Relaxed crystal structures

K2BeF4 (Fddd), relaxed in r2SCAN:
{"group": "Fddd", "origin": 2, "cell": {"a": 6.437, "b": 13.471, "c": 10.318}, "sites": [["Be", "8a", 0.125, 0.125, 0.125], ["K", "16g", 0.125, 0.125, 0.4425], ["F", "32h", -0.0167, 0.0606, 0.2142]]}

KNaF2 (Fd-3m), relaxed in PBEsol:
{"group": "Fd-3m", "origin": 2, "cell": {"a": 9.95}, "sites": [["Na", "16c", 0, 0, 0], ["K", "16d", 0.5, 0.5, 0.5], ["F", "32e", 0.24, 0.24, 0.24]]}

K3BeF5 (I4/mcm), relaxed in r2SCAN:
{"group": "I4/mcm", "cell": {"a": 7.08, "c": 10.742}, "sites": [["K", "4a", 0, 0, 0.25], ["K", "8h", 0.6783, 0.1783, 0], ["Be", "4b", 0, 0.5, 0.25], ["F", "4c", 0, 0, 0], ["F", "16l", 0.1249, 0.6249, 0.1645]]}
